Relaxed crystal structures

Zr2TaC2 (P-3m1), relaxed in r2SCAN:
{"group": "P-3m1", "cell": {"a": 3.274, "c": 7.854}, "sites": [["Ta", "1a", 0, 0, 0], ["C", "2d", "1/3", "2/3", 0.1608], ["Zr", "2d", "2/3", "1/3", 0.3178]]}
